Relaxed structures from a DFT study of one Li atom on free-standing monolayer h-BN with a single B vacancy whose 3 rim atoms are replaced by O

They can include metastable forms and reference structures, such as a clean host or a free molecule. Learned potentials proposed many of the starting structures, and made any amorphous part.

A slab (B35LiN33O3, net moment 1 μB), relaxed in r2SCAN+rVV10:
72
Lattice="14.9964 0 0 -7.4982 12.9873 0 0 0 14" pbc="T T F"
N -2.502 5.773 6.345
N -0.001 5.777 6.339
N 2.5 5.773 6.344
B -1.253 6.496 6.338
B 1.25 6.496 6.337
N -3.75 7.935 6.348
N -1.251 7.937 6.33
N 1.248 7.937 6.328
N 3.748 7.935 6.344
B -2.5 8.656 6.34
B -0.001 8.658 6.329
B 2.497 8.656 6.337
N -2.497 10.099 6.343
N -0.001 10.101 6.33
N 2.494 10.099 6.339
B -1.249 10.823 6.34
B 1.246 10.823 6.338
N -1.249 12.267 6.347
N 1.247 12.267 6.345
B 5.003 0.001 6.369
B 7.497 0.002 6.353
B 9.991 0.001 6.365
N 2.459 1.421 6.442
N 4.987 1.442 6.381
N 7.497 1.444 6.364
N 10.007 1.442 6.377
N 12.534 1.421 6.438
B 3.729 2.154 6.4
B 6.243 2.165 6.375
B 8.751 2.165 6.373
B 11.265 2.154 6.397
N -1.252 3.617 6.374
N 1.249 3.617 6.375
N 3.741 3.599 6.379
N 6.246 3.607 6.376
N 8.748 3.607 6.375
N 11.253 3.599 6.377
B -0.001 4.341 6.365
B 2.502 4.334 6.366
B 4.995 4.325 6.374
B 7.497 4.329 6.376
B 9.999 4.326 6.373
B 12.492 4.334 6.365
N 4.999 5.772 6.363
N 7.497 5.774 6.376
N 9.995 5.772 6.364
B 3.75 6.493 6.351
B 6.249 6.498 6.374
B 8.744 6.498 6.375
B 11.244 6.493 6.353
N 6.252 7.947 6.379
N 8.742 7.947 6.381
B 4.996 8.653 6.366
B 7.497 8.681 6.401
B 9.998 8.653 6.37
N -4.992 10.096 6.38
N 4.989 10.096 6.376
N 7.497 10.146 6.443
B -3.741 10.817 6.37
B 3.738 10.817 6.366
N -3.742 12.261 6.379
N 3.739 12.262 6.375
O -0.001 1.548 6.536
B -1.234 2.189 6.451
B 1.231 2.189 6.453
B -6.22 10.825 6.456
B 6.217 10.825 6.454
O -6.159 12.213 6.541
O 6.156 12.213 6.538
B -4.987 12.96 6.456
B 4.985 12.96 6.452
Li -0.002 0.002 7.672
